Relaxed structures from a DFT study of an ordered monolayer of the carboxylic acid C12H24O3 (R-COOH → RCOO* + H*, R = 11-hydroxyundecyl, H* on a surface anion) on bare α-Al2O3(0001)

They can include metastable forms, forms that only their symmetry keeps from distorting, and reference structures, such as a clean host or a free molecule. Many lattices were held, and may come from another functional. Learned potentials proposed many of the starting structures, and made any amorphous part.

A free molecule (12 C, 24 H and 3 O atoms), relaxed in rev-vdW-DF2:
39
pbc="F F F"
O 0.598 -0.001 -8.277
C -0.235 -0.005 -7.19
O -1.448 -0.009 -7.302
C 0.543 -0.003 -5.9
C -0.34 -0.002 -4.657
C 0.475 0 -3.365
C -0.392 -0.001 -2.107
C 0.42 0.001 -0.812
C -0.444 0 0.449
C 0.37 -0.001 1.743
C -0.494 0.002 3.004
C 0.32 0.002 4.298
C -0.552 0.004 5.553
C 0.265 0.003 6.832
O -0.647 0.002 7.944
H 0.019 -0.003 -9.07
H 1.215 -0.881 -5.914
H 1.215 0.874 -5.915
H -1.006 0.878 -4.685
H -1.005 -0.883 -4.682
H 1.139 0.886 -3.349
H 1.144 -0.882 -3.349
H -1.06 0.88 -2.123
H -1.055 -0.887 -2.122
H 1.087 -0.882 -0.798
H 1.084 0.885 -0.799
H -1.11 -0.883 0.435
H -1.109 0.885 0.436
H 1.037 0.882 1.755
H 1.034 -0.886 1.756
H -1.16 -0.881 2.992
H -1.158 0.886 2.991
H 0.984 -0.883 4.31
H 0.986 0.885 4.308
H -1.21 0.891 5.556
H -1.213 -0.88 5.557
H 0.917 -0.892 6.864
H 0.917 0.898 6.865
H -0.133 0.003 8.77

A free molecule (12 C, 24 H and 3 O atoms), relaxed in rev-vdW-DF2:
39
pbc="F F F"
O -0.295 0.027 -8.281
C 0.491 0.056 -7.16
O 1.706 0.1 -7.219
C -0.342 0.024 -5.903
C 0.489 0.063 -4.625
C -0.376 0.024 -3.366
C 0.443 0.06 -2.076
C -0.415 0.015 -0.812
C 0.402 0.045 0.48
C -0.457 -0.003 1.743
C 0.358 0.026 3.036
C -0.502 -0.029 4.298
C 0.317 0.006 5.59
C -0.553 -0.061 6.839
O 0.197 0.028 8.059
H 0.315 0.05 -9.049
H -0.973 -0.882 -5.944
H -1.05 0.871 -5.949
H 1.194 -0.786 -4.624
H 1.114 0.972 -4.625
H -1.082 0.877 -3.375
H -1.001 -0.889 -3.376
H 1.15 -0.79 -2.07
H 1.065 0.975 -2.065
H -1.12 0.868 -0.817
H -1.04 -0.897 -0.827
H 1.027 0.958 0.497
H 1.108 -0.807 0.485
H -1.163 0.849 1.737
H -1.081 -0.917 1.726
H 1.068 -0.823 3.04
H 0.978 0.942 3.057
H -1.121 -0.946 4.277
H -1.212 0.82 4.293
H 0.924 0.927 5.63
H 1.027 -0.844 5.597
H -1.247 0.794 6.867
H -1.168 -0.984 6.826
H 0.824 -0.718 8.088

A free molecule (12 C, 24 H and 3 O atoms), relaxed in rev-vdW-DF2:
39
pbc="F F F"
O 0.864 0.981 -7.541
C 0.189 -0.151 -7.172
O 0.295 -1.199 -7.784
C -0.623 0.065 -5.924
C 0.246 -0.114 -4.666
C -0.558 0.056 -3.377
C 0.289 -0.119 -2.117
C -0.506 0.05 -0.822
C 0.343 -0.122 0.437
C -0.448 0.046 1.735
C 0.406 -0.126 2.991
C -0.381 0.04 4.291
C 0.482 -0.132 5.542
C -0.31 0.041 6.833
O 0.478 -0.168 8.013
H 1.398 0.743 -8.33
H -1.054 1.079 -5.934
H -1.44 -0.671 -5.925
H 0.707 -1.118 -4.687
H 1.073 0.617 -4.688
H -1.027 1.058 -3.368
H -1.389 -0.674 -3.365
H 1.121 0.61 -2.133
H 0.76 -1.12 -2.129
H -0.978 1.05 -0.811
H -1.337 -0.681 -0.806
H 0.816 -1.122 0.425
H 1.174 0.609 0.419
H -1.278 -0.685 1.754
H -0.921 1.046 1.748
H 1.235 0.607 2.971
H 0.88 -1.125 2.976
H -1.208 -0.695 4.312
H -0.857 1.038 4.305
H 1.307 0.606 5.523
H 0.952 -1.131 5.545
H -0.79 1.04 6.855
H -1.114 -0.71 6.89
H 1.202 0.483 8.015

A slab (8 Al, 12 C, 24 H and 15 O atoms), relaxed in rev-vdW-DF2 with the first 5 atoms held:
59
Lattice="4.4914 -1.5559 0 -0.8983 4.6676 0 0 0 42" pbc="T T F"
Al 0.001 0 1
O 2.917 -0.966 1.137
O 1.299 1.069 1.137
O 3.871 1.453 1.137
Al 0.899 2.593 2.002
Al 2.696 0.52 2.3
O -0.219 1.623 3.305
O 2.3 2.117 3.288
O 0.619 4.044 3.302
Al 3.593 3.107 4.184
Al 0.895 2.598 4.635
O 1.147 0.977 5.489
O 3.853 1.687 5.504
O 2.215 3.574 5.519
Al 2.716 0.497 6.443
Al 0.041 0.065 6.784
O 1.548 -0.375 7.636
O 4.129 0.063 7.597
O 2.472 2.074 7.83
Al 0.827 2.696 8.273
H 2.799 1.621 8.72
O 2.974 1.032 10.147
O 0.73 2.624 10.054
C -0.398 2.366 10.659
H -0.116 0.659 11.85
C -0.281 1.741 12.027
H 1.803 2.18 12.297
H 3.24 0.281 12.539
C 0.865 2.306 12.863
H 0.721 3.397 12.984
H 1.132 0.564 14.12
C 0.984 1.655 14.239
H 3.076 2.118 14.503
H 0.034 1.77 14.795
C 2.129 2.233 15.065
H 1.979 3.325 15.175
H 2.421 0.511 16.343
C 2.278 1.604 16.448
H -0.115 3.616 16.678
H 1.337 1.731 17.016
C 3.437 2.188 17.249
H 4.192 -1.386 17.348
H 3.749 0.48 18.542
C 3.602 1.573 18.638
H 1.209 3.597 18.849
H 2.666 1.701 19.213
C 0.273 3.725 19.426
H 1.025 0.151 19.52
H 0.591 2.023 20.725
C 0.446 3.116 20.817
H 3.45 -1.077 21.012
H -0.483 3.249 21.399
C 1.616 3.719 21.587
H 2.361 0.139 21.703
H 1.971 2.013 22.872
C 1.798 3.102 22.959
O 3.829 -0.926 23.589
H 0.883 3.243 23.566
H 3.157 3.234 24.389

A slab (8 Al, 12 C, 24 H and 15 O atoms), relaxed in rev-vdW-DF2 with the first 5 atoms held:
59
Lattice="4.4914 -1.5559 0 -0.8983 4.6676 0 0 0 42" pbc="T T F"
Al 0.001 0 1
O 2.917 -0.966 1.137
O 1.299 1.069 1.137
O 3.871 1.453 1.137
Al 0.899 2.593 2.002
Al 2.696 0.52 2.301
O -0.219 1.622 3.3
O 2.297 2.116 3.295
O 0.618 4.044 3.299
Al -0.897 4.663 4.18
Al 0.894 2.599 4.64
O 3.11 -1.073 5.515
O 1.129 0.966 5.488
O 3.858 1.678 5.506
Al 2.699 0.496 6.444
Al 0.03 0.073 6.774
O 1.513 -0.395 7.681
O 4.119 0.043 7.684
O 2.383 2.04 7.656
Al 0.798 2.704 8.407
H 2.807 1.602 8.478
O 3.483 1.557 9.846
O 1.664 2.858 10.063
C 2.878 2.537 10.381
H 1.028 0.376 11.051
C 0.001 0.231 11.429
H 4.011 -0.342 11.531
H -0.548 3.108 12.6
C 3.666 2.607 12.777
H 2.094 0.076 13.229
H 2.668 2.602 13.253
C 1.1 0.125 13.714
H 0.876 1.202 13.84
H 0.428 3.034 14.951
C 0.273 4.122 15.084
H 3.252 -0.096 15.447
H -0.7 4.226 15.6
C 2.282 0.011 15.97
H 2.134 1.1 16.106
H 1.598 2.912 17.198
C 2.367 -0.664 17.338
H -0.03 1.305 17.67
H 0.507 4.124 17.871
C 3.502 -0.133 18.209
H 3.372 0.957 18.354
H 2.827 2.76 19.425
C 3.6 -0.817 19.571
H 1.205 1.151 19.879
H 2.644 -0.697 20.116
C 0.254 1.263 20.434
H 0.123 2.35 20.59
H -0.383 4.137 21.614
C 0.363 0.552 21.781
H 2.448 1.057 22.031
H 3.912 -0.904 22.348
C 1.513 1.061 22.627
H 1.325 2.101 22.957
O 1.649 0.185 23.764
H 2.318 0.565 24.364

A slab (8 Al, 12 C, 24 H and 15 O atoms), relaxed in rev-vdW-DF2 with the first 5 atoms held:
59
Lattice="4.4914 -1.5559 0 -0.8983 4.6676 0 0 0 42" pbc="T T F"
Al 0.001 0 1
O 2.917 -0.966 1.137
O 1.299 1.069 1.137
O 3.871 1.453 1.137
Al 0.899 2.593 2.002
Al 2.697 0.518 2.301
O -0.213 1.619 3.289
O 2.296 2.111 3.303
O 0.618 4.047 3.304
Al 4.489 -1.553 4.184
Al 0.906 2.595 4.637
O 3.125 -1.065 5.506
O 1.091 0.962 5.521
O 3.869 1.632 5.492
Al 2.665 0.514 6.453
Al -0.862 4.601 6.779
O 1.576 -0.487 7.621
O 2.489 1.969 7.628
O 4.145 -0.057 7.818
Al 1.015 2.605 8.279
H 3.632 -0.178 8.717
O 1.134 2.508 10.058
O 3.237 -0.271 10.234
C 1.838 3.369 10.736
H 2.177 1.928 12.231
C 2.021 3.02 12.194
H 0.488 0.507 12.301
H 1.056 3.201 12.705
C 4.056 -0.919 12.893
H 3.856 0.168 12.897
C 4.261 -1.432 14.318
H 3.526 2.14 14.287
H 1.862 0.635 14.477
H 2.433 3.379 14.901
C 0.932 0.772 15.06
H 0.769 1.866 15.117
H 0.386 3.785 16.405
C 1.129 0.212 16.468
H 3.225 0.705 16.635
H 0.2 0.349 17.053
C 2.297 0.838 17.222
H 2.14 1.932 17.294
H 2.646 -0.835 18.548
C 2.494 0.259 18.622
H 0.1 2.3 18.788
H 1.566 0.393 19.21
C 3.664 0.878 19.378
H 3.512 1.972 19.452
H 4.015 -0.795 20.707
C 3.865 0.298 20.778
H 1.477 2.352 20.921
H 2.946 0.438 21.374
C 0.553 2.482 21.512
H 0.391 3.57 21.61
H 0.964 0.808 22.827
C 0.773 1.896 22.893
H -0.133 2.036 23.515
O 1.908 2.57 23.485
H 2.161 2.085 24.291

A slab (24 Al, 24 C, 48 H and 42 O atoms), relaxed in rev-vdW-DF2 with the first 15 atoms held:
138
Lattice="2.6948 7.7793 0 -5.3896 6.2234 0 0 0 42" pbc="T T F"
Al -0.897 4.668 1
Al -5.389 6.224 1
Al -1.796 9.335 1
O -0.621 3.009 1.137
O -2.472 5.258 1.137
O 0.401 5.737 1.137
O -4.091 7.293 1.137
O -1.519 7.677 1.137
O 1.121 8.369 1.137
O -3.37 9.925 1.137
O -0.498 10.404 1.137
O -2.417 12.344 1.137
Al 0.899 2.594 2.002
Al -3.592 4.149 2.002
Al 0.001 7.261 2.002
Al -2.694 6.739 2.302
Al 0.894 9.852 2.302
Al -3.59 11.413 2.301
O -0.21 1.617 3.3
O -2.18 3.664 3.324
O 0.601 4.041 3.295
O -3.882 5.61 3.313
O -1.118 6.292 3.287
O 1.401 6.771 3.297
O -3.091 8.348 3.301
O -0.277 8.711 3.282
O -2.024 10.947 3.323
Al -0.897 4.701 4.2
Al 2.675 7.77 4.213
Al -1.763 9.317 4.214
Al 0.893 2.594 4.523
Al 0.004 7.257 4.654
Al -0.9 11.912 4.662
O -2.294 5.158 5.5
O 0.205 5.605 5.491
O -1.525 7.893 5.473
O 1.301 8.264 5.486
O -0.709 10.272 5.507
O -2.402 12.586 5.53
O -0.535 3.163 5.622
O -4.269 7.253 5.58
O -3.304 9.787 5.593
Al 1.799 5.238 6.518
Al -2.622 6.76 6.509
Al 0.837 9.805 6.608
Al -0.982 4.693 6.819
Al 2.608 7.744 6.838
Al -1.79 9.322 6.87
Al 0.868 2.537 7.14
O -2.096 3.562 7.636
O -2.962 8.196 7.634
O -0.412 1.504 7.674
O 0.587 4.213 7.691
O -1.288 6.212 7.684
O 1.482 6.65 7.658
O -0.301 8.861 7.726
O -2.218 10.879 7.652
O -3.892 5.765 7.775
Al -0.026 7.25 8.346
Al -0.921 11.8 8.326
H 0.625 4.517 8.711
H -3.777 6.275 8.686
O -3.568 4.212 10.094
O 0.627 4.875 10.065
O 0.217 7.097 10.141
O -3.476 6.462 10.223
C -3.31 5.335 10.734
C 0.642 5.98 10.661
H -1.239 3.746 11.649
H -2.653 10.789 11.705
C -2.794 5.166 12.146
C 1.191 6.016 12.074
H -0.068 10.79 12.122
H 1.212 3.872 12.218
H 1.85 6.9 12.157
C -2.072 3.834 12.37
H -2.156 6.038 12.37
C -3.486 10.93 12.418
H -3.668 5.248 12.823
H 0.345 6.215 12.762
H -0.105 2.124 13.237
H -1.512 9.286 13.301
H 1.019 9.267 13.727
C -1.546 3.641 13.791
H -3.073 8.643 13.81
C -2.959 10.798 13.844
C -0.919 2.257 13.976
H -0.803 4.425 14.037
C -2.32 9.42 14.047
H -2.221 11.592 14.07
H -2.375 3.768 14.516
H 1.604 4.709 14.57
H -4.372 6.668 14.825
H -0.392 7.605 14.845
H 2.112 7.626 15.282
C -0.382 1.997 15.382
H -1.979 7.016 15.358
C -1.764 9.165 15.446
C 0.193 0.591 15.553
H 0.394 2.747 15.63
C -1.191 7.757 15.599
H -0.982 9.913 15.68
H -1.195 2.147 16.119
H -2.565 9.313 16.196
H 0.694 5.875 16.34
H -3.321 4.958 16.362
H -0.906 5.318 16.838
H -2.221 12.149 16.84
C -4.684 6.52 16.964
C -0.631 7.454 16.99
C -4.13 5.103 17.106
C -0.096 6.027 17.101
H -3.901 7.253 17.239
H 0.179 8.173 17.223
H -0.113 0.454 17.692
H -1.423 7.614 17.749
H -2.174 3.305 17.778
H -3.711 10.221 17.799
H 0.032 3.554 18.257
H -1.019 10.397 18.324
C 0.887 4.194 18.545
C -3.582 4.78 18.498
C 0.457 5.66 18.478
C -0.257 11.165 18.56
H 1.312 6.32 18.726
H -2.828 5.541 18.778
H -0.317 5.853 19.247
H -1.696 12.647 19.248
H 0.628 8.89 19.688
O -1.491 1.878 19.869
H 0.611 1.942 19.943
C -2.308 3.071 19.904
C -4.017 9.962 19.919
O -3.872 8.539 19.995
H -3.023 10.387 20.144
H -1.62 3.879 20.198
H 0.681 4.101 20.706
H -0.378 10.762 20.699

A slab (24 Al, 24 C, 48 H and 42 O atoms), relaxed in rev-vdW-DF2 with the first 15 atoms held:
138
Lattice="2.6948 7.7793 0 -5.3896 6.2234 0 0 0 42" pbc="T T F"
Al -0.897 4.668 1
Al -5.389 6.224 1
Al -1.796 9.335 1
O -0.621 3.009 1.137
O -2.472 5.258 1.137
O 0.401 5.737 1.137
O -4.091 7.293 1.137
O -1.519 7.677 1.137
O 1.121 8.369 1.137
O -3.37 9.925 1.137
O -0.498 10.404 1.137
O -2.417 12.344 1.137
Al 0.899 2.594 2.002
Al -3.592 4.149 2.002
Al 0.001 7.261 2.002
Al -1.799 2.076 2.304
Al -2.693 6.745 2.297
Al -3.59 11.406 2.301
O -0.222 1.631 3.286
O -2.192 3.679 3.325
O 0.603 4.05 3.316
O -3.857 5.601 3.291
O -1.12 6.285 3.313
O 1.396 6.767 3.284
O -3.09 8.341 3.285
O -0.287 8.712 3.295
O -2.002 10.951 3.294
Al -2.689 13.989 4.145
Al -0.901 4.678 4.225
Al -1.803 9.334 4.195
Al 0.881 2.627 4.626
Al 0.009 7.242 4.628
Al -3.58 4.139 4.653
O -4.285 7.204 5.426
O 1.324 8.25 5.434
O -0.676 3.236 5.55
O 0.187 5.631 5.547
O -1.495 7.882 5.505
O -3.177 9.815 5.48
O -0.643 10.293 5.537
O -2.395 12.555 5.458
O -2.272 5.166 5.609
Al -2.76 6.828 6.363
Al 0.925 9.751 6.409
Al -3.587 11.375 6.488
Al -5.349 6.248 6.714
Al -1.738 9.323 6.837
Al -0.898 4.683 6.875
O 1.647 6.664 7.539
O -0.384 1.57 7.596
O -3.795 5.875 7.607
O -2.898 8.205 7.627
O -2.188 10.841 7.648
O 0.614 4.205 7.683
O -0.191 8.909 7.701
O -1.095 6.282 7.971
O -2.169 3.802 8.097
Al -4.448 8.789 8.203
Al -1.252 12.096 8.329
Al 0.331 7.381 8.359
H -1.901 6.367 8.526
H -1.73 3.348 8.888
O -2.247 12.504 9.849
O -4.439 8.625 10.002
O 0.989 7.029 10.058
O -1.232 2.796 10.439
C 2.019 6.347 10.445
C -0.107 2.36 10.766
H -2.327 10.092 11.326
H -3.94 6.375 11.489
H 0.917 5.083 11.742
C 1.884 5.619 11.762
H -1.388 11.47 11.897
H -3.114 7.823 12.04
C 0.122 1.735 12.135
C -2.329 10.918 12.061
C -3.967 7.16 12.265
H -0.766 1.119 12.364
H 1.771 6.395 12.546
H 0.101 2.56 12.875
H -2.485 4.899 13.003
H -1.032 8.679 12.984
H -1.618 6.363 13.477
H -0.168 10.137 13.467
C -2.312 10.35 13.478
C -3.77 6.527 13.643
C -1.052 9.516 13.71
H -3.215 9.738 13.668
C -2.474 5.716 13.751
H -4.631 5.874 13.888
H -2.344 11.181 14.212
H -3.767 7.321 14.416
H -1.019 3.445 14.58
H 0.354 7.294 14.594
H -0.099 4.914 14.937
H 1.241 8.765 15.013
C -2.243 5.135 15.148
C -0.906 8.966 15.126
C -0.963 4.307 15.274
C 0.37 8.146 15.304
H -3.112 4.509 15.433
H -1.787 8.345 15.381
H -0.903 9.807 15.848
H -2.209 5.962 15.883
H 0.502 2.106 16.094
H 1.825 5.945 16.135
H -3.95 9.784 16.45
H -2.667 13.645 16.502
C -0.701 3.796 16.694
C 0.584 7.617 16.721
C 0.575 2.96 16.797
C 1.869 6.8 16.838
H -1.563 3.19 17.033
H -0.28 7.003 17.037
H -0.647 4.654 17.39
H 0.624 8.469 17.429
H -3.401 6.926 17.495
H -1.819 10.97 17.63
H -2.391 8.323 17.889
H -3.788 4.761 17.982
C 2.158 6.282 18.246
C -3.276 7.749 18.223
C -4.522 8.638 18.198
C -1.864 11.827 18.325
H -0.01 1.84 18.553
H 1.354 5.594 18.566
H 0.988 3.257 18.906
H 2.13 7.13 18.957
H -2.084 5.36 19.581
O -1.807 6.304 19.56
C -2.971 7.143 19.59
C -1.479 11.373 19.723
O -2.725 3.548 19.78
H -3.85 6.58 19.959
H -1.897 10.376 19.953
H -2.782 7.952 20.322
H -1.859 12.086 20.48
H -2.45 3.155 20.629

A slab (24 Al, 24 C, 48 H and 42 O atoms), relaxed in rev-vdW-DF2 with the first 15 atoms held:
138
Lattice="1.7966 12.4468 0 -4.4914 1.5559 0 0 0 42" pbc="T T F"
Al -4.49 1.556 1
Al -0.897 4.668 1
Al -1.796 9.335 1
O -1.574 0.59 1.137
O -3.192 2.625 1.137
O -0.621 3.009 1.137
O -2.472 5.258 1.137
O 0.401 5.737 1.137
O -1.519 7.677 1.137
O 1.121 8.369 1.137
O -0.498 10.404 1.137
O -2.417 12.344 1.137
Al -3.592 4.149 2.002
Al 0.001 7.261 2.002
Al -0.897 11.929 2.002
Al -1.786 2.092 2.301
Al -2.698 6.736 2.314
Al 0.895 9.841 2.298
O -0.233 1.603 3.3
O -2.204 3.664 3.299
O -3.886 5.596 3.289
O -1.115 6.299 3.298
O -3.106 8.343 3.286
O -0.284 8.748 3.316
O -1.992 10.949 3.301
O 0.544 11.441 3.334
O -1.176 13.361 3.303
Al -4.451 1.59 4.207
Al -0.899 4.676 4.223
Al -1.834 9.298 4.2
Al -0.88 11.911 4.507
Al -3.581 4.176 4.664
Al -0.009 7.241 4.678
O -3.394 2.482 5.493
O -0.633 3.216 5.475
O -2.287 5.167 5.503
O 0.217 5.615 5.511
O -1.529 7.911 5.484
O -3.167 9.836 5.5
O -0.671 10.414 5.627
O 0.35 12.873 5.579
O -2.267 12.462 5.651
Al -1.741 2.174 6.526
Al -2.738 6.698 6.602
Al 0.875 9.783 6.581
Al -1.818 9.199 6.828
Al -4.482 1.608 6.861
Al -0.913 4.695 6.858
Al -0.85 11.875 7.075
O -2.09 3.574 7.642
O 0.695 11.322 7.646
O -2.924 1.094 7.677
O -0.371 1.574 7.669
O 0.588 4.202 7.712
O -1.303 6.222 7.7
O -2.991 8.215 7.683
O -0.27 8.846 7.65
O -2.151 10.823 7.729
Al -3.596 4.161 8.326
Al -0.029 7.234 8.311
H -2.827 1.425 8.724
H -2.417 10.696 8.772
O -2.778 1.734 10.004
O -3.451 3.896 10.137
O 0.125 7.414 10.103
O -2.641 10.452 10.136
C -3.018 2.783 10.653
C 1.042 8.118 10.704
H -2.094 7.713 11.873
H -1.544 0.963 11.955
C -2.763 2.721 12.148
H 0.689 5.781 12.117
C -3.345 9.454 12.192
H -1.429 13.069 12.287
H -1.952 3.44 12.373
C -2.982 7.986 12.474
C -2.397 1.295 12.572
H -2.578 10.135 12.593
H -3.658 3.104 12.673
H 0.178 8.144 12.664
H -1.467 5.985 13.557
H 0.954 11.782 13.608
H -3.161 5.602 13.876
C -2.7 7.714 13.948
H -0.739 11.413 13.93
C -2.055 1.07 14.043
C -2.327 6.254 14.202
H -1.208 1.716 14.348
H -1.877 8.369 14.297
C 0.106 12.045 14.271
H 0.908 6.431 14.559
H -2.907 1.353 14.692
H -0.739 4.244 15.217
H -2.802 11.521 15.194
H -0.007 9.568 15.485
H -2.419 3.836 15.575
C -1.985 5.951 15.659
C 0.462 11.672 15.708
C -1.585 4.495 15.887
C 0.831 10.194 15.855
H -1.16 6.614 15.988
H 1.306 12.297 16.057
H -2.849 6.204 16.303
H -0.388 11.91 16.379
H 0.046 2.484 16.81
H -2.081 9.637 16.767
H 0.71 7.679 17.029
H -1.625 2.057 17.186
C -1.199 4.17 17.33
C 1.174 9.779 17.286
C -2.951 9.857 17.417
C -0.789 2.71 17.503
H -0.369 4.83 17.65
H -2.476 11.955 17.653
H 0.313 10.006 17.948
H -2.038 4.409 18.008
H -3.624 2.212 18.315
H -1.336 7.765 18.339
H -3.042 7.322 18.542
H 0.98 12.673 18.696
C -0.374 2.327 18.924
C -2.631 9.43 18.851
C 0.035 0.856 19.017
C -2.236 7.956 18.952
H -1.81 10.061 19.246
H -4.027 4.527 19.252
H 0.981 8.067 19.495
H -1.211 2.525 19.618
H -2.379 12.485 20.108
O -1.46 6.165 20.339
C -4.028 1.981 20.411
C -1.955 7.519 20.377
O -1.689 13.091 20.437
H -3.213 2.625 20.781
H -1.203 8.189 20.842
H -2.884 7.578 20.977
H -0.386 0.513 21.115
H -1.372 5.839 21.253

A slab (16 Al, 12 C, 24 H and 27 O atoms), relaxed in rev-vdW-DF2 with the first 10 atoms held:
79
Lattice="2.6948 7.7793 0 -4.4914 1.5559 0 0 0 42" pbc="T T F"
Al -4.49 1.556 1
Al -0.897 4.668 1
O -1.574 0.59 1.137
O -3.192 2.625 1.137
O -0.621 3.009 1.137
O -2.472 5.258 1.137
O 0.401 5.737 1.137
O -1.519 7.677 1.137
Al -3.592 4.149 2.002
Al 0.001 7.261 2.002
Al -1.798 2.07 2.303
Al -2.69 6.746 2.301
O -0.2 1.621 3.292
O -2.171 3.668 3.318
O 0.624 4.04 3.306
O -1.124 6.283 3.301
O 1.39 6.778 3.291
O -0.295 8.73 3.308
Al -0.879 4.674 4.215
Al 2.67 7.778 4.212
Al -3.576 4.138 4.565
Al -0.001 7.278 4.65
O -1.372 0.49 5.46
O 0.166 5.624 5.498
O -1.531 7.878 5.491
O -3.348 2.587 5.583
O -0.542 3.177 5.565
O -2.302 5.134 5.568
Al 1.743 5.248 6.451
Al -1.784 1.986 6.583
Al -0.841 4.655 6.858
Al -1.804 9.246 6.855
Al -3.571 4.073 7.338
O 1.452 6.648 7.582
O -2.949 1.052 7.653
O -0.384 1.462 7.691
O -1.973 3.543 7.685
O 0.718 4.21 7.652
O -1.2 6.199 7.84
H -1.889 6.12 8.544
Al 0.138 7.382 8.586
O -1.368 7.7 9.834
H -3.016 2.332 9.896
H -0.552 2.273 10.134
O 1.277 7.412 10.061
C -1.94 8.797 10.148
C -3.79 2.151 10.667
H -2.776 4.72 10.833
C -0.029 1.884 11.026
H -0.182 4.739 11.129
H -3.228 1.753 11.535
C 0.931 2.934 11.583
H -0.812 1.669 11.775
C 0.242 4.228 12.016
H -2.458 6.986 12.111
H 0.078 6.997 12.366
H -3.021 4.062 12.452
H -0.621 3.98 12.665
C 1.177 5.179 12.762
C 0.495 6.461 13.24
H 2.316 7.62 13.349
H -2.362 1.417 13.586
H -2.879 6.205 13.633
H -0.365 6.207 13.889
C 1.447 7.388 13.995
H -0.069 2.077 14.391
C -1.889 0.918 14.455
H -1.989 3.701 14.633
H 1.866 6.852 14.871
C -0.896 1.886 15.101
H -0.022 8.482 15.158
H 0.319 4.346 15.408
C -1.526 3.217 15.513
H -0.432 1.403 15.983
C -0.516 4.176 16.114
H -2.341 3.046 16.24
O -1.194 5.419 16.401
H -0.53 6.06 16.713
H -0.082 3.751 17.04

A slab (16 Al, 12 C, 24 H and 27 O atoms), relaxed in rev-vdW-DF2 with the first 10 atoms held:
79
Lattice="2.6948 7.7793 0 -4.4914 1.5559 0 0 0 42" pbc="T T F"
Al -4.49 1.556 1
Al -0.897 4.668 1
O -1.574 0.59 1.137
O -3.192 2.625 1.137
O -0.621 3.009 1.137
O -2.472 5.258 1.137
O 0.401 5.737 1.137
O -1.519 7.677 1.137
Al -3.592 4.149 2.002
Al 0.001 7.261 2.002
Al -1.796 2.073 2.303
Al -2.692 6.744 2.301
O -0.212 1.622 3.294
O -2.189 3.671 3.303
O 0.62 4.045 3.307
O -1.115 6.285 3.297
O 1.398 6.777 3.298
O -0.286 8.715 3.301
Al -0.004 0.001 4.195
Al -0.895 4.669 4.187
Al -3.587 4.141 4.621
Al 0.003 7.268 4.635
O -1.373 0.476 5.489
O -3.364 2.526 5.517
O -0.611 3.202 5.518
O -2.286 5.154 5.532
O 0.193 5.633 5.52
O -1.525 7.864 5.498
Al -1.794 2.033 6.515
Al 1.771 5.214 6.464
Al -0.872 4.635 6.778
Al -1.782 9.293 6.799
O -2.947 1.094 7.628
O -0.401 1.48 7.704
O -1.989 3.56 7.701
O 0.661 4.23 7.663
O 1.577 6.64 7.667
O -1.244 6.194 7.763
Al -3.59 4.109 7.872
Al 0.12 7.323 8.288
H -1.707 6.023 8.675
O -0.168 7.34 10.048
O -2.081 6.163 10.219
C -1.327 7.08 10.618
H 1.904 7.038 11.254
H -2.739 1.515 11.393
C -1.756 8.022 11.715
H -0.11 1.431 12.127
C -3.384 1.208 12.234
H -2.23 7.435 12.519
H -2.197 3.661 12.62
C -3.981 2.459 12.879
H -0.027 8.469 12.954
H 0.511 3.725 13.155
C -2.92 3.417 13.422
H -0.181 0.621 13.695
C 0.981 3.156 13.981
H -1.651 5.821 14.002
H -2.337 2.904 14.212
H 0.912 5.889 14.404
H 0.163 2.913 14.687
C -2.487 5.593 14.694
C 1.41 5.34 15.229
H -1.25 8.043 15.157
H -2.043 5.029 15.537
H 1.303 8.071 15.607
C -2.049 7.81 15.889
H 0.609 5.1 15.954
H -3.52 2.506 16.212
C 1.852 7.561 16.422
H -0.927 2.537 16.669
H -1.551 7.265 16.714
C 0.217 0.727 16.989
H 1.096 7.334 17.198
C -0.368 2.035 17.485
H -3.735 1.793 17.821
O 0.716 2.872 17.935
H -1.083 1.852 18.311
H 0.337 3.702 18.275

A slab (16 Al, 12 C, 24 H and 27 O atoms), relaxed in rev-vdW-DF2 with the first 10 atoms held:
79
Lattice="2.6948 7.7793 0 -4.4914 1.5559 0 0 0 42" pbc="T T F"
Al -4.49 1.556 1
Al -0.897 4.668 1
O -1.574 0.59 1.137
O -3.192 2.625 1.137
O -0.621 3.009 1.137
O -2.472 5.258 1.137
O 0.401 5.737 1.137
O -1.519 7.677 1.137
Al -3.592 4.149 2.002
Al 0.001 7.261 2.002
Al -1.796 2.079 2.302
Al -2.692 6.738 2.302
O -0.217 1.633 3.287
O -2.19 3.682 3.308
O 0.627 4.055 3.332
O -1.111 6.276 3.304
O 1.396 6.767 3.289
O -0.29 8.71 3.275
Al -0.004 0.01 4.155
Al -0.902 4.662 4.228
Al 0.002 7.269 4.615
Al -3.586 4.147 4.655
O -3.329 2.493 5.449
O 1.327 8.232 5.444
O -0.61 3.249 5.521
O -1.525 7.841 5.467
O -2.265 5.172 5.583
O 0.152 5.66 5.568
Al 1.709 5.21 6.352
Al -1.759 2.066 6.459
Al -1.717 9.274 6.715
Al -0.849 4.655 6.943
O -0.373 1.471 7.507
O -2.907 1.113 7.6
O 1.702 6.559 7.637
O 0.749 4.162 7.704
O -2.002 3.571 7.774
Al 0.852 2.463 8.21
O -0.913 6.233 8.221
Al 0.442 7.501 8.366
H -1.795 6.545 8.531
O 0.212 2.023 9.93
O 1.222 8.245 9.895
C -0.91 1.54 10.326
H -1.75 4.196 10.52
H -2.649 2 11.463
C -1.579 2.261 11.47
C -1.374 3.779 11.47
H -0.295 4.008 11.494
H -2.541 6.335 11.719
H -1.155 1.828 12.398
C -2.041 5.964 12.637
H -0.991 6.31 12.572
H -3.135 4.103 12.683
C -2.078 4.436 12.655
H 1.259 6.93 12.999
H -1.618 4.075 13.595
H -1.657 8.467 13.804
H 0.737 4.661 13.936
C 1.791 6.547 13.893
C -2.707 6.574 13.872
H -2.13 1.239 14.292
H -2.21 6.193 14.785
H -0.527 1.266 15.038
C -1.558 0.881 15.168
C 1.157 7.132 15.157
H 0.122 6.75 15.259
H -2.733 3.363 15.49
H 1.704 6.758 16.045
H -1.149 3.409 16.283
C -2.169 1.493 16.429
C -2.181 3.023 16.384
H -3.203 1.116 16.551
H -1.61 1.144 17.319
O -2.812 5.082 17.423
C -2.826 3.653 17.603
H -3.866 3.286 17.712
H 1.164 3.941 18.137
H -2.272 3.372 18.523
